Relaxed crystal structures

NaInF4 (Cmmm), relaxed in HSE06:
{"group": "Cmmm", "cell": {"a": 7.067, "b": 7.367, "c": 3.378}, "sites": [["Na", "2a", 0, 0, 0], ["In", "2c", 0.5, 0, 0.5], ["F", "4h", 0.2153, 0, 0.5], ["F", "4i", 0, 0.321, 0]]}

NaAuF4 (I4/mcm), relaxed in HSE06:
{"group": "I4/mcm", "cell": {"a": 5.716, "c": 10.552}, "sites": [["Na", "4a", 0, 0, 0.25], ["Au", "4d", 0, 0.5, 0], ["F", "16l", 0.1693, 0.6693, 0.1282]]}

NaTlF4 (Cmmm), relaxed in HSE06:
{"group": "Cmmm", "cell": {"a": 7.106, "b": 7.385, "c": 3.543}, "sites": [["Na", "2a", 0, 0, 0], ["Tl", "2c", 0.5, 0, 0.5], ["F", "4h", 0.2091, 0, 0.5], ["F", "4i", 0, 0.3141, 0]]}

NaBiF4 (P4/mmm), relaxed in HSE06:
{"group": "P4/mmm", "cell": {"a": 3.934, "c": 5.592}, "sites": [["Bi", "1a", 0, 0, 0], ["Na", "1d", 0.5, 0.5, 0.5], ["F", "4i", 0, 0.5, 0.2367]]}

NaAuF2 (R-3m), relaxed in HSE06:
{"group": "R-3m", "cell": {"a": 3.395, "c": 19.185}, "sites": [["Au", "3a", 0, 0, 0], ["Na", "3b", 0, 0, 0.5], ["F", "6c", 0, 0, 0.1051]]}

Na2PtF4 (P4/mmm), relaxed in HSE06:
{"group": "P4/mmm", "cell": {"a": 5.695, "c": 3.178}, "sites": [["Pt", "1a", 0, 0, 0], ["Na", "2e", 0, 0.5, 0.5], ["F", "4j", 0.2446, 0.2446, 0]]}

NaAuF2 (P6222), relaxed in HSE06:
{"group": "P6_222", "cell": {"a": 6.217, "c": 8.825}, "sites": [["Au", "3a", 0, 0, 0], ["Na", "3d", 0.5, 0, 0.5], ["F", "6i", 0.1867, 0.3734, 0]]}

Na2HgF4 (Cmmm), relaxed in HSE06:
{"group": "Cmmm", "cell": {"a": 6.621, "b": 9.658, "c": 3.514}, "sites": [["Hg", "2a", 0, 0, 0], ["Na", "4f", 0.25, 0.25, 0.5], ["F", "4h", 0.224, 0, 0.5], ["F", "4i", 0, 0.2346, 0]]}

Na3AuF4 (P-3m1), relaxed in HSE06:
{"group": "P-3m1", "cell": {"a": 3.321, "c": 11.777}, "sites": [["Au", "1a", 0, 0, 0], ["Na", "1b", 0, 0, 0.5], ["Na", "2d", "1/3", "2/3", 0.2741], ["F", "2c", 0, 0, 0.1717], ["F", "2d", "1/3", "2/3", 0.6127]]}
